Relaxed surfaces of Ti4Cu2O (Fd-3m)

Miller indices refer to the conventional cell with roughly a = 11.4 Å. A slab's termination, or an adsorbate's site, needn't be the most stable one. Unless it was free, the lattice is the bulk crystal's, which may come from another functional.

A (111) slab with OH added as an adsorbate (Cu16HO9Ti32, net moment 18.1 μB), relaxed in r2SCAN with the first 28 atoms held:
58
Lattice="8.0541 0 0 -4.0271 6.9751 0 0 0 26.321" pbc="T T F"
Cu 0.747 2.756 6.001
Cu 3.28 2.756 6.001
Cu 2.014 4.95 6.001
Ti 4.527 0.288 6.316
Ti 7.554 0.288 6.316
Ti 6.041 2.911 6.316
Cu -2.014 5.813 6.717
Ti 2.014 1.194 7.453
O 6.041 1.163 7.481
Ti 0.027 4.634 7.453
Ti 4 4.634 7.453
Cu 2.014 3.488 8.389
Ti -0.527 2.021 8.723
Ti 4.554 2.021 8.723
Ti 2.014 6.421 8.723
Cu -2.014 4.241 8.845
Cu -3.375 6.598 8.845
Cu -0.652 6.598 8.845
Ti 2.014 1.783 10.378
Ti 0.537 4.34 10.378
Ti 3.49 4.34 10.378
O 0 2.325 10.762
O 4.027 2.325 10.762
Ti -2.014 5.813 10.762
O 2.014 5.813 10.762
Ti 4.564 0.31 11.145
Ti 7.517 0.31 11.145
Ti 6.041 2.867 11.145
Cu 2.014 0.397 12.68
Cu -0.663 5.033 12.679
Cu 4.69 5.033 12.679
Ti 0.53 2.631 12.79
Ti 3.497 2.631 12.79
Ti 2.014 5.201 12.79
Cu 6.041 1.163 13.206
O 2.014 3.488 14.036
Ti 4.03 0.002 14.07
Ti 8.051 0.002 14.07
Ti 6.041 3.485 14.07
Cu -2.014 5.813 14.931
Ti 2.014 1.794 15.283
Ti 0.547 4.334 15.282
Ti 3.48 4.334 15.283
Cu -0.734 1.901 15.479
Cu 4.761 1.901 15.479
Cu 2.014 6.661 15.479
Ti -2.013 4.141 17.011
Ti -3.46 6.647 17.008
Ti -0.566 6.648 17.01
O 2.014 1.257 17.332
O 0.081 4.603 17.33
O 3.946 4.603 17.331
Ti 0.545 2.64 17.533
Ti 3.482 2.639 17.533
Ti 2.014 5.184 17.533
Ti 6.041 1.164 17.567
O -2.013 5.813 18.278
H -2.008 5.807 19.239

A (111) slab with O added as an adsorbate (Cu16O9Ti32, net moment 19 μB), relaxed in r2SCAN with the first 28 atoms held:
57
Lattice="8.0541 0 0 -4.0271 6.9751 0 0 0 26.321" pbc="T T F"
Cu 0.747 2.756 6.001
Cu 3.28 2.756 6.001
Cu 2.014 4.95 6.001
Ti 4.527 0.288 6.316
Ti 7.554 0.288 6.316
Ti 6.041 2.911 6.316
Cu -2.014 5.813 6.717
Ti 2.014 1.194 7.453
O 6.041 1.163 7.481
Ti 0.027 4.634 7.453
Ti 4 4.634 7.453
Cu 2.014 3.488 8.389
Ti -0.527 2.021 8.723
Ti 4.554 2.021 8.723
Ti 2.014 6.421 8.723
Cu -2.014 4.241 8.845
Cu -3.375 6.598 8.845
Cu -0.652 6.598 8.845
Ti 2.014 1.783 10.378
Ti 0.537 4.34 10.378
Ti 3.49 4.34 10.378
O 0 2.325 10.762
O 4.027 2.325 10.762
Ti -2.014 5.813 10.762
O 2.014 5.813 10.762
Ti 4.564 0.31 11.145
Ti 7.517 0.31 11.145
Ti 6.041 2.867 11.145
Cu 2.014 0.401 12.678
Cu -0.659 5.031 12.678
Cu 4.686 5.031 12.678
Ti 0.536 2.635 12.79
Ti 3.491 2.635 12.79
Ti 2.014 5.194 12.79
Cu 6.041 1.163 13.212
Ti 4.036 0.005 14.06
Ti 8.045 0.005 14.06
O 2.014 3.488 14.055
Ti 6.041 3.477 14.06
Cu -2.014 5.813 14.855
Ti 2.014 1.794 15.301
Ti 0.547 4.334 15.301
Ti 3.48 4.334 15.301
Cu -0.721 1.908 15.48
Cu 4.749 1.908 15.48
Cu 2.014 6.646 15.48
Ti -2.014 4.149 16.939
Ti -3.454 6.644 16.939
Ti -0.573 6.644 16.939
O 2.014 1.114 17.331
O -0.042 4.674 17.331
O 4.069 4.674 17.331
Ti 6.041 1.163 17.547
Ti 0.567 2.652 17.605
Ti 3.46 2.652 17.605
Ti 2.014 5.158 17.605
O 2.014 3.488 18.621

A (111) slab with O2H added as an adsorbate (Cu16HO10Ti32, net moment 14.3 μB), relaxed in r2SCAN with the first 28 atoms held:
59
Lattice="8.0541 0 0 -4.0271 6.9751 0 0 0 26.321" pbc="T T F"
Ti 6.041 1.163 6.294
Ti 0.549 2.642 6.275
Ti 3.478 2.642 6.275
Ti 2.014 5.178 6.275
O 2.014 1.159 6.45
O -0.003 4.652 6.45
O 4.03 4.652 6.45
Ti -2.014 4.157 6.854
Ti -3.447 6.64 6.854
Ti -0.58 6.64 6.854
Cu -0.724 1.907 8.361
Cu 4.751 1.907 8.361
Cu 2.014 6.649 8.361
Ti 2.014 1.79 8.525
Ti 0.544 4.336 8.525
Ti 3.484 4.336 8.525
Cu -2.014 5.813 8.937
Ti 0 0 9.771
Ti 4.027 0 9.771
Ti -2.014 3.488 9.771
O 2.014 3.488 9.771
Cu 6.041 1.163 10.604
Ti 0.537 2.635 11.032
Ti 3.49 2.635 11.032
Ti 2.014 5.192 11.032
Cu 2.014 0.397 11.145
Cu -0.663 5.033 11.145
Cu 4.69 5.033 11.145
Ti 4.557 0.314 12.68
Ti 7.524 0.314 12.68
Ti 6.041 2.864 12.691
Ti -2.013 5.81 13.048
O 2.014 5.805 13.038
O 0.002 2.325 13.065
O 4.026 2.325 13.065
Ti 2.014 1.763 13.447
Ti 0.523 4.342 13.445
Ti 3.505 4.342 13.444
Cu -2.013 4.27 15.001
Ti 2.014 6.397 15.035
Cu -3.342 6.624 14.97
Cu -0.684 6.624 14.97
Ti -0.534 2.027 15.106
Ti 4.562 2.027 15.106
Cu 2.014 3.483 15.443
O 6.041 1.073 16.139
Ti 0.034 4.692 16.31
Ti 3.994 4.693 16.308
Ti 2.015 1.197 16.382
Cu -2.014 5.815 17.112
Ti 4.621 0.397 17.532
Ti 7.46 0.4 17.534
Cu 0.725 2.838 17.746
Cu 3.305 2.84 17.748
Cu 2.015 4.991 17.749
Ti 6.041 3.12 18.348
O 6.04 1.28 18.631
O -2.001 3.824 19.99
H 6.096 3.382 20.841

A (111) slab with CH3 added as an adsorbate (CCu16H3O8Ti32, net moment 20.1 μB), relaxed in r2SCAN with the first 28 atoms held:
60
Lattice="8.0541 0 0 -4.0271 6.9751 0 0 0 26.321" pbc="T T F"
Cu 0.747 2.756 6.001
Cu 3.28 2.756 6.001
Cu 2.014 4.95 6.001
Ti 4.527 0.288 6.316
Ti 7.554 0.288 6.316
Ti 6.041 2.911 6.316
Cu -2.014 5.813 6.717
Ti 2.014 1.194 7.453
O 6.041 1.163 7.481
Ti 0.027 4.634 7.453
Ti 4 4.634 7.453
Cu 2.014 3.488 8.389
Ti -0.527 2.021 8.723
Ti 4.554 2.021 8.723
Ti 2.014 6.421 8.723
Cu -2.014 4.241 8.845
Cu -3.375 6.598 8.845
Cu -0.652 6.598 8.845
Ti 2.014 1.783 10.378
Ti 0.537 4.34 10.378
Ti 3.49 4.34 10.378
O 0 2.325 10.762
O 4.027 2.325 10.762
Ti -2.014 5.813 10.762
O 2.014 5.813 10.762
Ti 4.564 0.31 11.145
Ti 7.517 0.31 11.145
Ti 6.041 2.867 11.145
Cu 2.014 0.402 12.677
Cu -0.659 5.03 12.677
Cu 4.686 5.03 12.677
Ti 0.535 2.634 12.789
Ti 3.492 2.634 12.789
Ti 2.014 5.194 12.789
Cu 6.041 1.163 13.212
O 2.014 3.488 14.049
Ti 4.035 0.004 14.058
Ti 8.047 0.004 14.058
Ti 6.041 3.479 14.058
Cu -2.014 5.813 14.872
Ti 2.014 1.794 15.299
Ti 0.547 4.334 15.299
Ti 3.48 4.334 15.299
Cu -0.721 1.909 15.473
Cu 4.748 1.909 15.473
Cu 2.014 6.645 15.473
Ti -2.014 4.15 16.958
Ti -3.453 6.644 16.958
Ti -0.574 6.644 16.958
O 2.014 1.143 17.35
O -0.017 4.66 17.35
O 4.044 4.66 17.35
Ti 6.041 1.163 17.533
Ti 0.566 2.652 17.581
Ti 3.461 2.652 17.581
Ti 2.014 5.159 17.581
C 2.014 3.488 19.322
H 1.145 2.986 19.789
H 2.882 2.986 19.789
H 2.014 4.491 19.789

A (111) slab with CH3 added as an adsorbate (CCu16H3O8Ti32, net moment 20 μB), relaxed in r2SCAN with the first 28 atoms held:
60
Lattice="8.0541 0 0 -4.0271 6.9751 0 0 0 26.321" pbc="T T F"
Cu 0.747 2.756 6.001
Cu 3.28 2.756 6.001
Cu 2.014 4.95 6.001
Ti 4.527 0.288 6.316
Ti 7.554 0.288 6.316
Ti 6.041 2.911 6.316
Cu -2.014 5.813 6.717
Ti 2.014 1.194 7.453
O 6.041 1.163 7.481
Ti 0.027 4.634 7.453
Ti 4 4.634 7.453
Cu 2.014 3.488 8.389
Ti -0.527 2.021 8.723
Ti 4.554 2.021 8.723
Ti 2.014 6.421 8.723
Cu -2.014 4.241 8.845
Cu -3.375 6.598 8.845
Cu -0.652 6.598 8.845
Ti 2.014 1.783 10.378
Ti 0.537 4.34 10.378
Ti 3.49 4.34 10.378
O 0 2.325 10.762
O 4.027 2.325 10.762
Ti -2.014 5.813 10.762
O 2.014 5.813 10.762
Ti 4.564 0.31 11.145
Ti 7.517 0.31 11.145
Ti 6.041 2.867 11.145
Cu 2.014 0.399 12.678
Cu -0.662 5.032 12.678
Cu 4.689 5.032 12.678
Ti 0.534 2.633 12.789
Ti 3.494 2.633 12.789
Ti 2.014 5.197 12.789
Cu 6.041 1.163 13.208
O 2.014 3.488 14.042
Ti 4.03 0.002 14.066
Ti 8.051 0.002 14.066
Ti 6.041 3.484 14.066
Cu -2.013 5.813 14.901
Ti 2.014 1.793 15.285
Ti 0.546 4.335 15.285
Ti 3.482 4.335 15.286
Cu -0.736 1.901 15.476
Cu 4.763 1.901 15.476
Cu 2.014 6.663 15.477
Ti -2.013 4.191 17.017
Ti -3.417 6.624 17.018
Ti -0.608 6.624 17.018
O 2.014 1.236 17.333
O 0.064 4.614 17.333
O 3.963 4.614 17.334
Ti 0.544 2.639 17.533
Ti 3.485 2.638 17.533
Ti 2.014 5.187 17.533
Ti 6.041 1.165 17.56
C -2.013 5.813 18.705
H -2.013 4.798 19.152
H -2.892 6.321 19.153
H -1.134 6.32 19.153

A (111) slab with CH3 added as an adsorbate (CCu16H3O8Ti32, net moment 18.7 μB), relaxed in r2SCAN with the first 28 atoms held:
60
Lattice="8.0541 0 0 -4.0271 6.9751 0 0 0 26.321" pbc="T T F"
Ti 6.041 1.163 6.294
Ti 0.549 2.642 6.275
Ti 3.478 2.642 6.275
Ti 2.014 5.178 6.275
O 2.014 1.159 6.45
O -0.003 4.652 6.45
O 4.03 4.652 6.45
Ti -2.014 4.157 6.854
Ti -3.447 6.64 6.854
Ti -0.58 6.64 6.854
Cu -0.724 1.907 8.361
Cu 4.751 1.907 8.361
Cu 2.014 6.649 8.361
Ti 2.014 1.79 8.525
Ti 0.544 4.336 8.525
Ti 3.484 4.336 8.525
Cu -2.014 5.813 8.937
Ti 0 0 9.771
Ti 4.027 0 9.771
Ti -2.014 3.488 9.771
O 2.014 3.488 9.771
Cu 6.041 1.163 10.604
Ti 0.537 2.635 11.032
Ti 3.49 2.635 11.032
Ti 2.014 5.192 11.032
Cu 2.014 0.397 11.145
Cu -0.663 5.033 11.145
Cu 4.69 5.033 11.145
Ti 4.564 0.31 12.677
Ti 7.518 0.31 12.677
Ti 6.041 2.868 12.677
O 0.002 2.326 13.058
O 4.025 2.326 13.058
Ti -2.013 5.813 13.052
O 2.014 5.81 13.058
Ti 2.014 1.764 13.45
Ti 0.521 4.349 13.449
Ti 3.506 4.349 13.45
Cu -2.013 4.243 14.98
Cu -3.373 6.598 14.98
Cu -0.654 6.598 14.98
Ti -0.518 2.026 15.098
Ti 4.545 2.026 15.098
Ti 2.014 6.41 15.098
Cu 2.014 3.488 15.43
O 6.041 1.163 16.283
Ti 2.014 1.184 16.362
Ti 0.019 4.639 16.362
Ti 4.009 4.639 16.362
Cu -2.013 5.813 17.13
Ti 4.579 0.319 17.536
Ti 7.503 0.319 17.536
Ti 6.041 2.851 17.536
Cu 0.761 2.765 17.784
Cu 3.266 2.765 17.784
Cu 2.014 4.934 17.784
C 6.041 1.163 19.252
H 5.175 0.663 19.727
H 6.906 0.663 19.729
H 6.04 2.162 19.729

A (111) slab with F added as an adsorbate (Cu16FO8Ti32, net moment 19.2 μB), relaxed in r2SCAN with the first 28 atoms held:
57
Lattice="8.0541 0 0 -4.0271 6.9751 0 0 0 26.321" pbc="T T F"
Cu 0.747 2.756 6.001
Cu 3.28 2.756 6.001
Cu 2.014 4.95 6.001
Ti 4.527 0.288 6.316
Ti 7.554 0.288 6.316
Ti 6.041 2.911 6.316
Cu -2.014 5.813 6.717
Ti 2.014 1.194 7.453
O 6.041 1.163 7.481
Ti 0.027 4.634 7.453
Ti 4 4.634 7.453
Cu 2.014 3.488 8.389
Ti -0.527 2.021 8.723
Ti 4.554 2.021 8.723
Ti 2.014 6.421 8.723
Cu -2.014 4.241 8.845
Cu -3.375 6.598 8.845
Cu -0.652 6.598 8.845
Ti 2.014 1.783 10.378
Ti 0.537 4.34 10.378
Ti 3.49 4.34 10.378
O 0 2.325 10.762
O 4.027 2.325 10.762
Ti -2.014 5.813 10.762
O 2.014 5.813 10.762
Ti 4.564 0.31 11.145
Ti 7.517 0.31 11.145
Ti 6.041 2.867 11.145
Cu 2.014 0.401 12.676
Cu -0.659 5.03 12.676
Cu 4.686 5.03 12.676
Ti 0.536 2.634 12.791
Ti 3.491 2.634 12.791
Ti 2.014 5.194 12.791
Cu 6.041 1.163 13.209
Ti 4.033 0.003 14.05
Ti 8.048 0.003 14.05
O 2.014 3.487 14.057
Ti 6.041 3.48 14.05
Cu -2.014 5.812 14.881
Ti 2.014 1.79 15.305
Ti 0.544 4.336 15.305
Ti 3.483 4.336 15.305
Cu -0.721 1.908 15.457
Cu 4.748 1.908 15.457
Cu 2.014 6.645 15.457
Ti -2.014 4.148 16.958
Ti -3.455 6.645 16.958
Ti -0.572 6.645 16.958
O 2.014 1.135 17.368
O -0.024 4.664 17.368
O 4.051 4.664 17.368
Ti 6.041 1.162 17.518
Ti 0.518 2.624 17.563
Ti 3.509 2.624 17.563
Ti 2.014 5.215 17.562
F 2.014 3.488 18.801

A (111) slab with F added as an adsorbate (Cu16FO8Ti32, net moment 18.2 μB), relaxed in r2SCAN with the first 28 atoms held:
57
Lattice="8.0541 0 0 -4.0271 6.9751 0 0 0 26.321" pbc="T T F"
Cu 0.747 2.756 6.001
Cu 3.28 2.756 6.001
Cu 2.014 4.95 6.001
Ti 4.527 0.288 6.316
Ti 7.554 0.288 6.316
Ti 6.041 2.911 6.316
Cu -2.014 5.813 6.717
Ti 2.014 1.194 7.453
O 6.041 1.163 7.481
Ti 0.027 4.634 7.453
Ti 4 4.634 7.453
Cu 2.014 3.488 8.389
Ti -0.527 2.021 8.723
Ti 4.554 2.021 8.723
Ti 2.014 6.421 8.723
Cu -2.014 4.241 8.845
Cu -3.375 6.598 8.845
Cu -0.652 6.598 8.845
Ti 2.014 1.783 10.378
Ti 0.537 4.34 10.378
Ti 3.49 4.34 10.378
O 0 2.325 10.762
O 4.027 2.325 10.762
Ti -2.014 5.813 10.762
O 2.014 5.813 10.762
Ti 4.564 0.31 11.145
Ti 7.517 0.31 11.145
Ti 6.041 2.867 11.145
Cu 2.014 0.398 12.678
Cu -0.662 5.032 12.678
Cu 4.689 5.032 12.678
Ti 0.53 2.631 12.791
Ti 3.497 2.631 12.791
Ti 2.014 5.2 12.791
Cu 6.041 1.163 13.206
O 2.014 3.488 14.039
Ti 4.03 0.002 14.068
Ti 8.051 0.002 14.068
Ti 6.041 3.484 14.068
Cu -2.014 5.813 14.922
Ti 2.014 1.793 15.284
Ti 0.546 4.335 15.284
Ti 3.481 4.335 15.284
Cu -0.732 1.902 15.476
Cu 4.759 1.902 15.476
Cu 2.014 6.658 15.476
Ti -2.014 4.134 16.995
Ti -3.467 6.652 16.995
Ti -0.56 6.652 16.995
O 2.014 1.239 17.339
O 0.066 4.612 17.339
O 3.961 4.612 17.339
Ti 0.546 2.64 17.533
Ti 3.481 2.64 17.533
Ti 2.014 5.182 17.533
Ti 6.041 1.163 17.557
F -2.014 5.813 18.245

A (111) slab with Ti7O3 beyond the crystal's formula (Cu16O11Ti39, net moment 13.4 μB), relaxed in r2SCAN:
66
Lattice="8.0541 0 0 -4.0271 6.9751 0 0 0 28.6188" pbc="T T F"
Ti 6.041 1.163 7.542
Ti 0.55 2.643 7.526
Ti 3.477 2.643 7.526
Ti 2.014 5.177 7.526
O 2.014 1.161 7.701
O -0.001 4.651 7.701
O 4.028 4.651 7.701
Ti -2.014 4.157 8.105
Ti -3.447 6.64 8.105
Ti -0.58 6.64 8.105
Cu -0.724 1.907 9.608
Cu 4.751 1.907 9.608
Cu 2.014 6.649 9.608
Ti 2.014 1.791 9.777
Ti 0.544 4.336 9.777
Ti 3.483 4.336 9.777
Cu -2.014 5.813 10.191
Ti 4.03 0.002 11.015
Ti 8.051 0.002 11.015
O 2.014 3.488 11.027
Ti 6.041 3.484 11.015
Cu 6.041 1.163 11.861
Ti 0.536 2.634 12.287
Ti 3.491 2.634 12.287
Ti 2.014 5.194 12.287
Cu 2.014 0.401 12.397
Cu -0.659 5.031 12.397
Cu 4.686 5.031 12.397
Ti 4.561 0.308 13.926
Ti 7.52 0.308 13.926
Ti 6.041 2.871 13.926
O 0 2.325 14.309
O 4.027 2.325 14.309
Ti -2.014 5.813 14.309
O 2.014 5.813 14.309
Ti 2.014 1.779 14.692
Ti 0.534 4.342 14.692
Ti 3.493 4.342 14.692
Cu -2.014 4.249 16.222
Cu -3.368 6.594 16.222
Cu -0.659 6.594 16.222
Ti -0.536 2.016 16.332
Ti 4.563 2.016 16.332
Ti 2.014 6.431 16.332
Cu 2.014 3.488 16.758
Ti 2.014 1.166 17.604
O 6.041 1.163 17.591
Ti 0.003 4.648 17.604
Ti 4.024 4.648 17.604
Cu -2.014 5.813 18.428
Ti 4.571 0.314 18.842
Ti 7.51 0.314 18.842
Ti 6.041 2.859 18.842
Cu 0.724 2.743 19.011
Cu 3.303 2.743 19.011
Cu 2.014 4.976 19.011
Ti 2.014 0.493 20.514
Ti -0.58 4.985 20.514
Ti 4.607 4.985 20.514
O 0.001 -0.001 20.917
O 4.026 -0.001 20.917
O -2.014 3.489 20.917
Ti -0.55 2.007 21.093
Ti 4.577 2.007 21.093
Ti 2.014 3.488 21.077
Ti 2.014 6.448 21.093

A (111) slab with Ti12O6 beyond the crystal's formula (Cu32O22Ti76, net moment 32.9 μB), relaxed in r2SCAN:
130
Lattice="8.0541 0 0 0 13.9501 0 0 0 28.6188" pbc="T T F"
Ti 6.041 5.224 7.477
Ti 6.041 8.14 7.54
Ti 0.54 9.602 7.529
Ti 3.487 9.602 7.529
Ti 4.708 2.748 7.581
Ti 7.373 2.748 7.581
Ti 2.014 12.04 7.63
O 6.041 1.127 7.691
O 0.001 4.695 7.703
O 4.026 4.695 7.703
O 2.014 8.136 7.709
O 4.052 11.613 7.708
O 8.029 11.613 7.708
Ti 0.564 6.665 8.121
Ti 3.463 6.665 8.121
Ti 6.041 11.092 8.115
Ti 2.014 4.236 8.175
Ti 4.665 13.569 8.174
Ti 7.416 13.569 8.174
Cu 0.761 1.886 9.455
Cu 3.266 1.886 9.455
Cu 2.014 13.681 9.48
Cu 6.041 6.646 9.616
Cu 4.751 8.882 9.618
Cu 7.33 8.882 9.618
Ti 6.041 1.763 9.811
Ti 4.579 4.343 9.784
Ti 7.502 4.343 9.784
Ti 2.014 8.779 9.776
Ti 0.534 11.311 9.803
Ti 3.493 11.311 9.803
Cu 2.014 5.827 10.21
Cu 6.041 12.775 10.23
Ti 0.03 0.014 10.98
Ti 3.997 0.014 10.98
Ti 2.014 3.458 10.962
O 6.041 3.476 11.034
Ti 4.03 6.982 11.028
Ti 8.051 6.982 11.028
Ti 6.041 10.45 11.043
O 2.014 10.472 11.042
Cu 2.014 1.169 11.854
Cu 6.041 8.132 11.87
Ti 4.559 2.632 12.285
Ti 7.522 2.632 12.285
Ti 6.041 5.186 12.29
Ti 0.536 9.612 12.293
Ti 3.491 9.612 12.293
Ti 2.014 12.176 12.291
Cu 6.041 0.401 12.385
Cu 0.67 5.014 12.387
Cu 3.357 5.014 12.387
Cu 2.014 7.375 12.403
Cu 4.68 12.023 12.396
Cu 7.401 12.023 12.396
Ti 0.533 0.313 13.923
Ti 3.494 0.313 13.923
Ti 2.014 2.869 13.925
Ti 4.562 7.278 13.929
Ti 7.519 7.278 13.929
Ti 6.041 9.848 13.926
O 0 2.325 14.309
O 4.027 2.325 14.309
Ti 2.014 5.803 14.309
O 6.041 5.804 14.307
O 0 9.3 14.309
O 4.027 9.3 14.309
O 2.014 12.796 14.312
Ti 6.041 12.797 14.31
Ti 6.041 1.781 14.694
Ti 4.56 4.337 14.696
Ti 7.521 4.337 14.696
Ti 2.014 8.752 14.693
Ti 0.535 11.322 14.69
Ti 3.492 11.322 14.69
Cu 2.014 4.249 16.234
Cu 0.653 6.577 16.223
Cu 3.374 6.577 16.223
Cu 6.041 11.225 16.216
Cu 4.697 13.586 16.232
Cu 7.384 13.586 16.232
Ti 0.532 2.018 16.334
Ti 3.495 2.018 16.334
Ti 6.041 6.424 16.328
Ti 4.563 8.988 16.326
Ti 7.518 8.988 16.326
Ti 2.014 13.414 16.329
Cu 2.014 10.468 16.749
Cu 6.041 3.481 16.765
O 2.014 1.174 17.585
Ti 4.057 4.636 17.639
Ti 8.024 4.636 17.639
O 6.041 8.128 17.577
Ti 2.014 8.15 17.576
Ti 0.003 11.618 17.591
Ti 4.024 11.618 17.591
Ti 6.041 1.193 17.657
Cu 2.014 5.825 18.388
Cu 6.041 12.773 18.408
Ti 0.552 0.307 18.835
Ti 3.475 0.307 18.835
Ti 2.014 2.887 18.808
Ti 4.561 7.289 18.816
Ti 7.52 7.289 18.816
Ti 6.041 9.822 18.843
Cu 0.724 9.718 19.001
Cu 3.303 9.718 19.001
Cu 2.014 11.954 19.003
Cu 6.041 4.92 19.139
Cu 4.788 2.764 19.164
Cu 7.294 2.764 19.164
Ti 6.041 0.414 20.443
Ti 0.638 5.031 20.445
Ti 3.389 5.031 20.445
Ti 2.014 7.508 20.504
Ti 4.592 11.935 20.498
Ti 7.49 11.935 20.498
O 2.014 3.523 20.928
O 0.025 6.987 20.911
O 4.002 6.987 20.911
O 6.041 10.464 20.91
O 4.028 13.905 20.916
O 8.053 13.905 20.916
Ti 0.681 1.902 21.038
Ti 3.346 1.902 21.038
Ti 6.041 6.561 20.989
Ti 4.567 8.998 21.09
Ti 7.514 8.998 21.09
Ti 2.014 10.461 21.078
Ti 2.014 13.376 21.141

A (111) slab with Ti12O6 beyond the crystal's formula (Cu32O22Ti76, net moment 28.8 μB), relaxed in r2SCAN:
130
Lattice="8.0541 0 0 0 13.9501 0 0 0 28.6188" pbc="T T F"
Ti 2.006 1.171 7.547
Ti 4.573 2.641 7.523
Ti 7.504 2.667 7.538
Ti 6.066 5.196 7.522
Ti 3.484 9.564 7.522
Ti 1.949 12.156 7.538
Ti 5.885 8.05 7.552
O 6.02 1.178 7.716
O 4.046 4.63 7.722
O 0.029 4.671 7.733
O 4.01 11.613 7.702
O 2.156 7.995 7.786
O 7.987 11.817 7.768
Ti 2.024 4.143 8.132
Ti 3.522 6.607 8.138
Ti 0.634 6.681 8.134
Ti 6.074 11.136 8.104
Ti 4.559 13.611 8.109
Ti 7.457 13.686 8.166
Cu 7.341 8.894 9.517
Cu 0.717 1.916 9.621
Cu 3.301 1.906 9.612
Cu 6.046 6.649 9.633
Cu 4.746 8.87 9.627
Cu 2 13.617 9.609
Ti 1.992 8.756 9.743
Ti 0.51 11.293 9.737
Ti 6.028 1.808 9.789
Ti 4.59 4.327 9.793
Ti 7.526 4.35 9.79
Ti 3.47 11.297 9.761
Cu 2.028 5.794 10.212
Cu 6.011 12.792 10.194
Ti 4.01 0 11.019
Ti 8.04 0.006 11.018
Ti 2.021 3.476 11.032
O 6.051 3.494 11.043
Ti 0.012 7.004 10.983
Ti 4.038 6.968 11.043
O 2.006 10.46 11.015
Ti 6.053 10.45 10.98
Cu 2.005 1.156 11.863
Cu 6.045 8.137 11.869
Ti 4.564 2.638 12.298
Ti 7.52 2.639 12.294
Ti 6.049 5.199 12.301
Ti 0.54 9.609 12.277
Ti 3.493 9.608 12.277
Ti 2.01 12.164 12.27
Cu 6.029 0.405 12.399
Cu 0.661 5.047 12.395
Cu 3.371 5.027 12.412
Cu 2.009 7.38 12.396
Cu 4.693 11.995 12.383
Cu 7.391 11.994 12.382
Ti 0.527 0.302 13.922
Ti 3.488 0.304 13.921
Ti 2.014 2.87 13.929
Ti 4.564 7.287 13.938
Ti 7.522 7.29 13.932
Ti 6.04 9.842 13.923
O 0 2.325 14.309
O 4.027 2.325 14.309
Ti 2.012 5.821 14.317
O 6.044 5.82 14.323
O 0 9.3 14.309
O 4.027 9.3 14.309
O 2.01 12.78 14.295
Ti 6.042 12.779 14.302
Ti 6.04 1.78 14.69
Ti 4.567 4.346 14.698
Ti 7.527 4.348 14.697
Ti 2.014 8.758 14.695
Ti 0.532 11.31 14.687
Ti 3.491 11.313 14.681
Cu 2.025 4.245 16.219
Cu 0.663 6.606 16.237
Cu 3.361 6.605 16.236
Cu 6.045 11.221 16.223
Cu 4.683 13.574 16.207
Cu 7.393 13.553 16.224
Ti 0.534 2.011 16.325
Ti 3.49 2.012 16.321
Ti 6.044 6.436 16.349
Ti 4.561 8.992 16.342
Ti 7.514 8.991 16.342
Ti 2.005 13.401 16.318
Cu 2.009 10.463 16.75
Cu 6.049 3.494 16.756
O 2.003 1.156 17.576
Ti 6.033 1.174 17.587
Ti 0.014 4.644 17.601
Ti 4.044 4.65 17.6
O 6.048 8.14 17.604
Ti 2.001 8.15 17.639
Ti 4.016 11.632 17.576
Ti 8.042 11.596 17.636
Cu 2.043 5.808 18.425
Cu 6.026 12.806 18.407
Ti 0.529 0.3 18.829
Ti 3.464 0.323 18.826
Ti 2.026 2.842 18.829
Ti 4.584 7.303 18.858
Ti 7.544 7.307 18.882
Ti 6.062 9.844 18.876
Cu 4.753 2.744 19.007
Cu 7.337 2.735 18.998
Cu 6.054 4.984 19.01
Cu 3.308 9.73 18.992
Cu 2.008 11.951 18.986
Cu 0.713 9.706 19.102
Ti 6.03 0.508 20.487
Ti 0.598 4.915 20.453
Ti 3.495 4.989 20.51
Ti 1.981 7.464 20.515
Ti 7.42 11.919 20.484
Ti 4.532 11.994 20.481
O 5.898 10.605 20.833
O 4.008 0.02 20.897
O 2.035 3.472 20.903
O 0.067 6.783 20.851
O 4.044 6.987 20.916
O 8.025 13.929 20.886
Ti 0.55 1.983 21.081
Ti 3.482 2.009 21.096
Ti 6.048 3.479 21.072
Ti 6.105 6.444 21.081
Ti 4.57 9.036 21.097
Ti 2.169 10.55 21.067
Ti 1.988 13.404 21.097
